Relaxed structures from a DFT study of Al substituting for Ru at the Σ7 (321)[-111] symmetric tilt grain boundary in CsCl-type RuAl

They can include metastable forms and reference structures, such as a clean host or a free molecule. Learned potentials proposed many of the starting structures, and made any amorphous part.

A periodic cell (91 Al and 89 Ru atoms), relaxed in r2SCAN with the first 24 atoms held:
180
Lattice="8.6113 -6.4441 0 6.889 6.4441 0 0 0 24.3946" pbc="T T T"
Ru 3.424 -1.049 1.202
Ru 8.591 -1.049 1.202
Ru 13.757 -1.049 1.202
Al 6.037 -1.088 1.291
Al 11.203 -1.088 1.291
Al 7.759 5.356 1.291
Al 5.936 -0.895 22.916
Al 11.103 -0.895 22.916
Al 7.659 5.549 22.916
Ru 3.324 -0.909 22.984
Ru 8.491 -0.909 22.984
Ru 13.658 -0.909 22.984
Al 4.276 -3.051 24.081
Al 9.443 -3.051 24.081
Al 5.999 3.393 24.081
Ru 6.864 -3.088 24.207
Ru 12.03 -3.088 24.207
Ru 8.586 3.356 24.207
Al 7.646 -5.486 24.324
Al 4.201 0.958 24.324
Al 9.368 0.958 24.324
Ru 1.652 1.001 24.379
Ru 6.818 1.001 24.379
Ru 11.985 1.001 24.379
Ru 8.75 -5.11 2.072
Ru 5.303 1.339 2.072
Ru 10.466 1.341 2.067
Al 2.756 1.336 2.18
Al 7.918 1.341 2.178
Al 13.083 1.323 2.182
Ru 5.068 -2.854 2.708
Ru 10.235 -2.856 2.713
Al 7.649 -2.835 2.732
Ru 6.789 3.595 2.723
Al 4.216 3.622 2.78
Al 9.38 3.618 2.764
Ru 1.715 -0.512 3.617
Al 4.31 -0.505 3.634
Ru 6.885 -0.504 3.616
Al 9.484 -0.496 3.633
Ru 12.05 -0.515 3.623
Al 14.641 -0.51 3.646
Ru 6.928 -4.622 4.462
Al 9.521 -4.647 4.491
Ru 3.479 1.824 4.467
Al 6.069 1.815 4.49
Ru 8.642 1.827 4.467
Al 11.235 1.803 4.478
Al 5.979 -2.327 5.142
Ru 8.569 -2.347 5.122
Ru 3.411 -2.342 5.171
Al 11.153 -2.337 5.179
Ru 5.135 4.107 5.2
Al 7.702 4.104 5.173
Al 2.577 -0.028 6.01
Ru 5.164 -0.015 6.009
Al 7.753 -0.021 6.029
Ru 10.327 -0.021 6.022
Al 12.909 -0.032 6.025
Ru 6.883 6.417 6.03
Ru 12.095 2.314 6.813
Ru 10.356 -4.158 6.859
Al 7.799 -4.147 6.871
Al 4.335 2.312 6.883
Ru 6.905 2.285 6.855
Al 9.501 2.277 6.882
Al 9.371 -1.894 7.407
Al 4.267 -1.859 7.53
Ru 6.853 -1.873 7.566
Al 5.985 4.58 7.572
Ru 8.588 4.575 7.571
Ru 11.961 -1.84 7.681
Al 11.249 0.559 8.331
Ru 3.457 0.433 8.399
Al 6.017 0.434 8.386
Al 0.869 0.465 8.419
Ru 13.803 0.465 8.414
Ru 8.666 0.384 8.514
Al 6.117 -3.68 9.244
Al 11.328 -3.746 9.233
Al 7.848 2.787 9.237
Ru 5.253 2.782 9.324
Ru 10.432 2.801 9.295
Ru 8.74 -3.553 9.382
Al 10.149 -1.373 9.824
Al 2.44 -1.382 9.894
Al 7.461 -1.426 9.885
Al 12.902 -1.393 9.902
Ru 5.011 -1.427 9.973
Ru 6.832 5.033 9.97
Al 7.794 -5.443 10.732
Al 4.323 0.994 10.734
Ru 1.781 1.046 10.845
Ru 6.904 1.036 10.786
Ru 12.093 0.988 10.799
Al 9.48 1.161 10.813
Ru 8.749 -0.951 11.905
Ru 6.884 -3.348 12.117
Ru 3.481 -0.945 12.121
Al 6.114 -0.924 12.102
Al 11.283 -0.949 12.138
Ru 13.791 -0.941 12.135
Al 7.797 5.55 12.128
Ru 3.478 3.073 12.188
Al 6.059 3.11 12.196
Al 11.213 3.094 12.217
Ru 8.62 3.161 12.159
Al 9.48 -3.349 12.31
Ru 7.003 0.986 13.403
Ru 12.143 0.994 13.434
Al 7.818 -5.455 13.517
Al 9.545 0.936 13.509
Ru 1.823 0.987 13.457
Al 4.395 0.989 13.517
Al 7.72 -1.4 14.245
Ru 5.124 -1.413 14.251
Ru 10.291 -1.442 14.268
Ru 6.827 5.029 14.279
Al 2.494 -1.403 14.355
Al 12.833 -1.397 14.372
Ru 8.704 -3.655 14.946
Ru 5.277 2.797 14.945
Ru 10.428 2.787 14.921
Al 6.137 -3.651 14.966
Al 11.314 -3.664 14.994
Al 7.864 2.782 14.967
Al 0.872 0.464 15.84
Ru 3.473 0.47 15.832
Al 6.049 0.469 15.811
Ru 8.626 0.469 15.816
Al 11.201 0.46 15.828
Ru 13.795 0.483 15.837
Ru 6.885 -1.824 16.613
Al 4.291 -1.83 16.662
Al 9.455 -1.823 16.671
Ru 12.042 -1.833 16.669
Al 6.006 4.625 16.683
Ru 8.596 4.608 16.659
Al 7.782 -4.097 17.377
Ru 10.354 -4.113 17.384
Al 4.344 2.337 17.374
Ru 6.913 2.33 17.378
Al 9.509 2.333 17.364
Ru 12.077 2.331 17.373
Ru 8.608 -6.404 18.218
Al 2.582 0.037 18.214
Ru 5.167 0.036 18.205
Al 7.746 0.033 18.206
Ru 10.328 0.039 18.213
Al 12.914 0.039 18.218
Ru 3.417 -2.262 19.043
Al 5.991 -2.264 19.026
Ru 8.581 -2.259 19.046
Al 11.149 -2.266 19.053
Ru 5.136 4.182 19.054
Al 7.706 4.178 19.051
Ru 6.894 -4.536 19.774
Al 9.484 -4.547 19.768
Ru 3.452 1.905 19.776
Al 6.04 1.893 19.763
Ru 8.619 1.906 19.77
Al 11.208 1.897 19.763
Ru 1.694 -0.405 20.594
Al 4.286 -0.39 20.593
Ru 6.86 -0.407 20.589
Al 9.451 -0.388 20.598
Ru 12.026 -0.403 20.595
Al 14.618 -0.388 20.599
Ru 5.073 -2.708 21.469
Al 7.641 -2.719 21.451
Ru 10.239 -2.71 21.475
Al 4.196 3.724 21.455
Ru 6.795 3.733 21.476
Al 9.364 3.724 21.45
Al 2.634 1.475 22.095
Al 7.801 1.473 22.092
Al 12.966 1.478 22.095
Ru 8.642 -4.957 22.176
Ru 5.2 1.486 22.175
Ru 10.367 1.488 22.175

A periodic cell (91 Al and 89 Ru atoms), relaxed in r2SCAN with the first 24 atoms held:
180
Lattice="8.6113 -6.4441 0 6.889 6.4441 0 0 0 24.3946" pbc="T T T"
Ru 3.424 -1.049 1.202
Ru 8.591 -1.049 1.202
Ru 13.757 -1.049 1.202
Al 6.037 -1.088 1.291
Al 11.203 -1.088 1.291
Al 7.759 5.356 1.291
Al 5.936 -0.895 22.916
Al 11.103 -0.895 22.916
Al 7.659 5.549 22.916
Ru 3.324 -0.909 22.984
Ru 8.491 -0.909 22.984
Ru 13.658 -0.909 22.984
Al 4.276 -3.051 24.081
Al 9.443 -3.051 24.081
Al 5.999 3.393 24.081
Ru 6.864 -3.088 24.207
Ru 12.03 -3.088 24.207
Ru 8.586 3.356 24.207
Al 7.646 -5.486 24.324
Al 4.201 0.958 24.324
Al 9.368 0.958 24.324
Ru 1.652 1.001 24.379
Ru 6.818 1.001 24.379
Ru 11.985 1.001 24.379
Ru 8.751 -5.126 2.073
Ru 5.317 1.317 2.075
Ru 10.476 1.317 2.078
Al 2.757 1.316 2.159
Al 7.933 1.311 2.186
Al 13.091 1.31 2.184
Ru 5.096 -2.879 2.704
Ru 10.262 -2.871 2.704
Ru 6.822 3.561 2.706
Al 7.685 -2.843 2.767
Al 4.241 3.605 2.757
Al 9.406 3.599 2.77
Ru 1.739 -0.535 3.616
Al 4.335 -0.545 3.63
Ru 6.907 -0.536 3.62
Al 9.503 -0.539 3.64
Ru 12.07 -0.54 3.624
Al 14.666 -0.541 3.623
Ru 3.504 1.784 4.413
Ru 6.956 -4.653 4.46
Al 9.554 -4.643 4.47
Al 6.111 1.781 4.498
Ru 8.681 1.783 4.463
Al 11.267 1.773 4.491
Ru 3.455 -2.374 5.176
Al 6.017 -2.381 5.159
Ru 8.621 -2.37 5.186
Al 11.196 -2.387 5.177
Ru 5.185 4.074 5.169
Al 7.75 4.064 5.165
Al 2.635 -0.057 6.01
Ru 5.207 -0.068 6.006
Al 7.787 -0.063 6.017
Ru 10.378 -0.081 6.022
Al 12.955 -0.074 6.014
Ru 0.059 -0.036 5.98
Al 4.34 2.217 6.719
Al 7.829 -4.214 6.861
Ru 10.389 -4.208 6.851
Al 9.555 2.244 6.859
Ru 12.119 2.24 6.854
Ru 6.915 2.264 6.923
Al 6.103 4.645 7.469
Ru 12.152 -1.98 7.629
Al 4.334 -1.889 7.553
Ru 6.935 -1.949 7.565
Al 9.514 -1.915 7.575
Ru 8.657 4.543 7.577
Al 6.091 0.267 8.348
Al 0.883 0.37 8.408
Ru 8.655 0.4 8.408
Al 11.23 0.365 8.394
Ru 13.814 0.398 8.403
Ru 3.523 0.486 8.434
Al 5.386 2.728 9.205
Al 8.049 2.738 9.241
Al 6.171 -3.706 9.262
Ru 8.699 -3.73 9.305
Al 11.22 -3.698 9.269
Ru 10.507 2.733 9.289
Al 2.522 -1.426 9.901
Al 7.681 -1.445 9.908
Al 12.813 -1.371 9.942
Ru 5.117 -1.46 9.971
Ru 10.3 -1.474 9.984
Ru 6.783 4.811 9.956
Al 7.801 -5.544 10.718
Al 9.519 0.952 10.72
Ru 6.858 1.096 10.705
Al 4.312 0.928 10.799
Ru 1.788 0.979 10.816
Ru 12.128 0.988 10.809
Al 9.444 -3.31 12.047
Ru 8.603 3.102 12.04
Al 11.196 3.105 12.038
Ru 6.871 -3.315 12.068
Al 6.078 -0.878 12.099
Ru 8.603 -0.891 12.137
Al 11.223 -0.904 12.14
Ru 3.388 3.111 12.145
Al 7.772 5.501 12.105
Ru 3.442 -0.965 12.178
Ru 13.778 -0.952 12.168
Al 6.018 3.108 12.271
Ru 1.732 1.025 13.424
Ru 6.922 1.027 13.427
Ru 12.083 1.052 13.422
Al 7.75 -5.381 13.491
Al 4.31 1.049 13.526
Al 9.478 1.059 13.506
Ru 5.029 -1.354 14.258
Ru 10.186 -1.361 14.279
Ru 6.752 5.101 14.285
Al 2.403 -1.331 14.385
Al 7.584 -1.34 14.353
Al 12.738 -1.336 14.375
Ru 8.666 -3.59 14.925
Ru 5.199 2.863 14.941
Ru 10.385 2.86 14.92
Al 6.088 -3.604 14.971
Al 11.246 -3.615 14.963
Al 7.795 2.831 14.973
Al 0.822 0.524 15.841
Ru 3.415 0.528 15.837
Al 5.992 0.528 15.82
Ru 8.582 0.529 15.829
Al 11.151 0.52 15.832
Ru 13.748 0.529 15.825
Al 4.23 -1.779 16.677
Ru 6.819 -1.788 16.655
Al 9.392 -1.777 16.686
Ru 11.979 -1.79 16.668
Al 5.947 4.666 16.687
Ru 8.537 4.651 16.669
Al 7.746 -4.064 17.368
Ru 10.314 -4.07 17.382
Al 4.301 2.38 17.378
Ru 6.87 2.373 17.385
Al 9.471 2.378 17.366
Ru 12.036 2.372 17.378
Ru 8.57 -6.371 18.218
Al 2.543 0.073 18.218
Ru 5.128 0.072 18.21
Al 7.711 0.072 18.213
Ru 10.294 0.075 18.218
Al 12.878 0.075 18.212
Al 5.95 -2.236 19.049
Ru 3.379 -2.232 19.05
Ru 8.545 -2.232 19.053
Al 11.114 -2.237 19.058
Ru 5.1 4.214 19.056
Al 7.67 4.209 19.059
Ru 6.867 -4.511 19.773
Al 9.456 -4.524 19.767
Ru 3.422 1.931 19.778
Al 6.01 1.92 19.767
Ru 8.59 1.932 19.774
Al 11.18 1.922 19.767
Ru 1.673 -0.383 20.598
Al 4.265 -0.366 20.595
Ru 6.839 -0.383 20.595
Al 9.431 -0.366 20.6
Ru 12.008 -0.384 20.595
Al 14.599 -0.365 20.6
Ru 5.052 -2.693 21.472
Al 7.621 -2.707 21.454
Ru 10.219 -2.695 21.473
Al 4.177 3.736 21.456
Ru 6.775 3.748 21.474
Al 9.344 3.737 21.453
Al 2.623 1.488 22.099
Al 7.79 1.487 22.097
Al 12.956 1.488 22.095
Ru 8.631 -4.944 22.178
Ru 5.188 1.498 22.178
Ru 10.355 1.5 22.178

A periodic cell (91 Al and 89 Ru atoms), relaxed in r2SCAN with the first 24 atoms held:
180
Lattice="8.6113 -6.4441 0 6.889 6.4441 0 0 0 24.3946" pbc="T T T"
Ru 3.424 -1.049 1.202
Ru 8.591 -1.049 1.202
Ru 13.757 -1.049 1.202
Al 6.037 -1.088 1.291
Al 11.203 -1.088 1.291
Al 7.759 5.356 1.291
Al 5.936 -0.895 22.916
Al 11.103 -0.895 22.916
Al 7.659 5.549 22.916
Ru 3.324 -0.909 22.984
Ru 8.491 -0.909 22.984
Ru 13.658 -0.909 22.984
Al 4.276 -3.051 24.081
Al 9.443 -3.051 24.081
Al 5.999 3.393 24.081
Ru 6.864 -3.088 24.207
Ru 12.03 -3.088 24.207
Ru 8.586 3.356 24.207
Al 7.646 -5.486 24.324
Al 4.201 0.958 24.324
Al 9.368 0.958 24.324
Ru 1.652 1.001 24.379
Ru 6.818 1.001 24.379
Ru 11.985 1.001 24.379
Ru 8.751 -5.139 2.066
Ru 5.311 1.307 2.074
Ru 10.473 1.31 2.074
Al 2.76 1.304 2.18
Al 7.926 1.302 2.182
Al 13.092 1.307 2.176
Ru 5.096 -2.885 2.702
Ru 10.264 -2.883 2.693
Ru 6.818 3.555 2.699
Al 7.685 -2.854 2.754
Al 4.24 3.59 2.752
Al 9.405 3.588 2.752
Ru 1.738 -0.556 3.612
Al 4.332 -0.555 3.628
Ru 6.903 -0.553 3.617
Al 14.664 -0.555 3.626
Al 9.498 -0.549 3.63
Ru 12.069 -0.548 3.608
Ru 6.952 -4.668 4.447
Al 9.536 -4.685 4.448
Ru 3.514 1.771 4.453
Al 6.104 1.759 4.483
Ru 8.674 1.775 4.456
Al 11.264 1.758 4.479
Al 11.184 -2.392 5.135
Ru 3.452 -2.396 5.168
Al 6.019 -2.398 5.16
Ru 8.62 -2.386 5.168
Ru 5.179 4.047 5.165
Al 7.741 4.046 5.16
Al 2.613 -0.105 5.992
Ru 5.201 -0.09 6.007
Al 7.781 -0.09 6.007
Ru 10.36 -0.092 6.01
Al 12.946 -0.089 5.978
Ru 6.922 6.356 5.997
Al 7.826 -4.199 6.829
Ru 10.381 -4.236 6.778
Ru 6.947 2.216 6.848
Ru 12.111 2.214 6.837
Al 4.388 2.227 6.853
Al 9.539 2.218 6.853
Ru 12.076 -1.932 7.528
Al 4.317 -1.945 7.553
Ru 6.911 -1.94 7.573
Al 9.489 -1.945 7.577
Al 6.043 4.511 7.554
Ru 8.626 4.495 7.57
Ru 13.837 0.404 8.339
Al 0.911 0.368 8.38
Ru 3.491 0.362 8.359
Al 6.065 0.367 8.395
Ru 8.647 0.364 8.393
Al 11.217 0.351 8.393
Al 11.274 -3.777 9.054
Al 6.148 -3.769 9.231
Ru 8.699 -3.777 9.278
Al 7.863 2.688 9.255
Ru 10.432 2.677 9.271
Ru 5.223 2.728 9.369
Al 12.918 -1.37 9.769
Al 2.57 -1.487 9.888
Al 7.743 -1.503 9.906
Ru 5.181 -1.556 9.953
Ru 10.379 -1.581 10.018
Ru 6.912 4.949 9.952
Al 4.432 0.743 10.628
Al 7.795 -5.617 10.708
Al 9.537 0.869 10.708
Ru 6.982 0.904 10.796
Ru 12.148 0.912 10.785
Ru 1.863 0.994 10.793
Al 3.471 3.121 11.679
Al 9.342 -3.389 11.948
Al 11.217 3.086 11.894
Ru 6.852 -3.406 12.031
Al 6.21 3.08 11.999
Ru 8.679 3.117 12.014
Ru 13.609 -1.184 12.139
Al 6.065 -0.977 12.135
Al 7.767 5.531 12.128
Ru 3.437 -0.957 12.166
Ru 8.614 -0.982 12.197
Al 11.132 -0.843 12.196
Ru 6.908 1.029 13.42
Ru 1.787 1.098 13.39
Ru 12.086 1.07 13.422
Al 7.738 -5.47 13.482
Al 4.343 0.985 13.549
Al 9.467 1.089 13.482
Ru 5.044 -1.36 14.309
Ru 6.81 5.117 14.304
Al 2.438 -1.294 14.386
Al 7.568 -1.312 14.39
Ru 10.173 -1.278 14.379
Al 12.762 -1.223 14.432
Ru 8.68 -3.559 14.867
Ru 5.212 2.926 14.852
Ru 10.403 2.885 14.915
Al 6.108 -3.602 14.989
Al 7.815 2.842 14.973
Al 11.239 -3.586 15.06
Al 0.848 0.565 15.831
Ru 3.431 0.557 15.844
Al 5.997 0.557 15.837
Ru 8.595 0.551 15.834
Ru 13.781 0.572 15.85
Al 11.182 0.58 15.862
Al 4.231 -1.757 16.704
Ru 6.823 -1.767 16.675
Al 9.392 -1.781 16.728
Ru 11.995 -1.756 16.683
Al 5.962 4.691 16.688
Ru 8.546 4.675 16.665
Ru 10.321 -4.059 17.414
Al 7.764 -4.031 17.376
Al 4.316 2.409 17.365
Ru 6.875 2.394 17.376
Al 9.477 2.404 17.369
Ru 12.048 2.401 17.399
Ru 8.579 -6.347 18.219
Al 2.551 0.082 18.223
Ru 5.133 0.096 18.221
Al 7.715 0.093 18.221
Ru 10.295 0.096 18.226
Al 12.885 0.096 18.229
Ru 3.38 -2.219 19.064
Al 5.951 -2.214 19.065
Ru 8.546 -2.217 19.073
Al 11.12 -2.216 19.066
Ru 5.106 4.227 19.056
Al 7.675 4.226 19.052
Ru 6.869 -4.495 19.782
Al 9.456 -4.514 19.784
Ru 3.426 1.947 19.777
Al 6.015 1.935 19.768
Ru 8.588 1.948 19.775
Al 11.18 1.934 19.774
Ru 1.676 -0.375 20.602
Al 4.268 -0.352 20.602
Ru 6.842 -0.37 20.603
Ru 12.009 -0.37 20.604
Al 14.601 -0.353 20.6
Al 9.434 -0.35 20.604
Ru 5.053 -2.688 21.478
Al 7.62 -2.703 21.465
Ru 10.219 -2.686 21.478
Al 4.177 3.744 21.455
Al 9.342 3.742 21.459
Ru 6.774 3.757 21.473
Al 2.627 1.497 22.1
Al 7.793 1.497 22.101
Al 12.96 1.495 22.104
Ru 8.635 -4.941 22.184
Ru 5.191 1.506 22.181
Ru 10.356 1.505 22.181

A periodic cell (90 Al and 90 Ru atoms), relaxed in r2SCAN with the first 24 atoms held:
180
Lattice="8.6113 -6.4441 0 6.889 6.4441 0 0 0 24.3946" pbc="T T T"
Ru 3.424 -1.049 1.202
Ru 8.591 -1.049 1.202
Ru 13.757 -1.049 1.202
Al 6.037 -1.088 1.291
Al 11.203 -1.088 1.291
Al 7.759 5.356 1.291
Al 5.936 -0.895 22.916
Al 11.103 -0.895 22.916
Al 7.659 5.549 22.916
Ru 3.324 -0.909 22.984
Ru 8.491 -0.909 22.984
Ru 13.658 -0.909 22.984
Al 4.276 -3.051 24.081
Al 9.443 -3.051 24.081
Al 5.999 3.393 24.081
Ru 6.864 -3.088 24.207
Ru 12.03 -3.088 24.207
Ru 8.586 3.356 24.207
Al 7.646 -5.486 24.324
Al 4.201 0.958 24.324
Al 9.368 0.958 24.324
Ru 1.652 1.001 24.379
Ru 6.818 1.001 24.379
Ru 11.985 1.001 24.379
Ru 8.755 -5.133 2.076
Ru 5.311 1.311 2.076
Ru 10.478 1.311 2.076
Al 2.76 1.306 2.184
Al 7.927 1.306 2.184
Al 13.094 1.306 2.184
Ru 5.095 -2.882 2.706
Ru 10.262 -2.883 2.706
Ru 6.817 3.562 2.706
Al 7.684 -2.85 2.76
Al 4.239 3.594 2.76
Al 9.406 3.594 2.761
Ru 1.736 -0.547 3.622
Al 4.33 -0.548 3.633
Ru 6.903 -0.547 3.622
Al 9.497 -0.548 3.633
Ru 12.069 -0.547 3.622
Al 14.664 -0.548 3.633
Ru 6.956 -4.664 4.461
Al 9.546 -4.676 4.486
Ru 3.512 1.78 4.461
Al 6.102 1.768 4.486
Ru 8.678 1.78 4.461
Al 11.269 1.768 4.486
Ru 3.448 -2.384 5.179
Al 6.015 -2.392 5.162
Ru 8.615 -2.384 5.179
Al 11.182 -2.392 5.162
Ru 5.171 4.06 5.179
Al 7.737 4.052 5.162
Al 2.613 -0.081 6.012
Ru 5.197 -0.081 6.012
Al 7.78 -0.08 6.011
Ru 10.364 -0.081 6.013
Al 12.947 -0.08 6.012
Ru 6.92 6.364 6.012
Al 7.82 -4.213 6.858
Ru 10.391 -4.217 6.851
Al 4.375 2.231 6.857
Ru 6.946 2.228 6.852
Al 9.542 2.231 6.857
Ru 12.113 2.227 6.852
Al 4.312 -1.921 7.563
Ru 6.901 -1.934 7.573
Al 9.478 -1.921 7.563
Ru 12.068 -1.934 7.573
Al 6.034 4.523 7.562
Ru 8.623 4.51 7.574
Al 0.89 0.367 8.397
Ru 3.483 0.383 8.399
Al 6.057 0.367 8.397
Ru 8.649 0.383 8.398
Al 11.224 0.366 8.397
Ru 13.816 0.383 8.399
Al 6.151 -3.73 9.252
Ru 8.721 -3.74 9.277
Al 11.318 -3.73 9.252
Ru 5.276 2.704 9.277
Al 7.873 2.713 9.252
Ru 10.444 2.704 9.277
Al 2.525 -1.48 9.9
Al 7.692 -1.48 9.899
Al 12.858 -1.481 9.9
Ru 5.129 -1.492 9.977
Ru 10.296 -1.493 9.977
Ru 6.851 4.952 9.977
Al 7.829 -5.531 10.718
Al 4.384 0.913 10.718
Al 9.552 0.913 10.718
Ru 1.826 0.93 10.786
Ru 6.994 0.929 10.787
Ru 12.16 0.929 10.787
Al 9.492 -3.374 11.919
Al 6.047 3.07 11.917
Al 11.214 3.07 11.921
Ru 6.903 -3.344 12.025
Ru 3.459 3.099 12.025
Ru 8.626 3.099 12.024
Al 6.112 -0.944 12.124
Al 11.279 -0.943 12.124
Al 7.834 5.5 12.124
Ru 3.496 -0.976 12.17
Ru 8.663 -0.977 12.169
Ru 13.83 -0.977 12.169
Ru 1.745 1.05 13.402
Ru 12.079 1.049 13.402
Ru 6.912 1.05 13.402
Al 7.747 -5.366 13.49
Al 4.303 1.078 13.491
Al 9.47 1.078 13.49
Ru 5.021 -1.327 14.271
Ru 10.188 -1.327 14.271
Ru 6.743 5.117 14.271
Al 2.406 -1.314 14.373
Al 7.573 -1.314 14.373
Al 12.739 -1.314 14.373
Ru 8.68 -3.568 14.907
Ru 5.237 2.877 14.908
Ru 10.403 2.877 14.907
Al 6.095 -3.598 14.96
Al 11.262 -3.598 14.96
Al 7.817 2.846 14.96
Al 0.831 0.542 15.828
Ru 3.426 0.543 15.819
Al 5.998 0.542 15.828
Ru 8.593 0.543 15.818
Al 11.164 0.541 15.828
Ru 13.759 0.543 15.818
Al 4.23 -1.768 16.683
Ru 6.82 -1.779 16.656
Al 9.397 -1.768 16.683
Ru 11.987 -1.779 16.657
Al 5.952 4.677 16.684
Ru 8.542 4.665 16.656
Al 7.756 -4.053 17.359
Ru 10.323 -4.06 17.375
Al 4.311 2.392 17.36
Ru 6.878 2.384 17.375
Al 9.478 2.392 17.359
Ru 12.045 2.384 17.375
Ru 8.575 -6.36 18.21
Al 2.549 0.084 18.209
Ru 5.131 0.084 18.21
Al 7.715 0.084 18.209
Ru 10.297 0.084 18.21
Al 12.882 0.084 18.209
Ru 3.381 -2.224 19.049
Ru 8.548 -2.224 19.048
Ru 5.103 4.221 19.049
Al 5.952 -2.227 19.051
Al 11.118 -2.227 19.051
Al 7.674 4.217 19.051
Ru 6.87 -4.504 19.77
Al 9.459 -4.516 19.762
Ru 3.426 1.94 19.771
Al 6.015 1.928 19.763
Ru 8.592 1.94 19.77
Al 11.181 1.927 19.762
Ru 1.674 -0.376 20.594
Al 4.266 -0.359 20.595
Ru 6.841 -0.376 20.594
Al 9.433 -0.359 20.595
Ru 12.008 -0.376 20.594
Al 14.6 -0.359 20.595
Ru 5.053 -2.691 21.47
Al 7.622 -2.703 21.451
Ru 10.219 -2.69 21.47
Al 4.178 3.741 21.451
Al 9.345 3.741 21.451
Ru 6.775 3.754 21.47
Al 2.625 1.492 22.096
Al 7.792 1.492 22.096
Al 12.959 1.492 22.096
Ru 8.634 -4.942 22.177
Ru 5.19 1.502 22.177
Ru 10.357 1.502 22.177
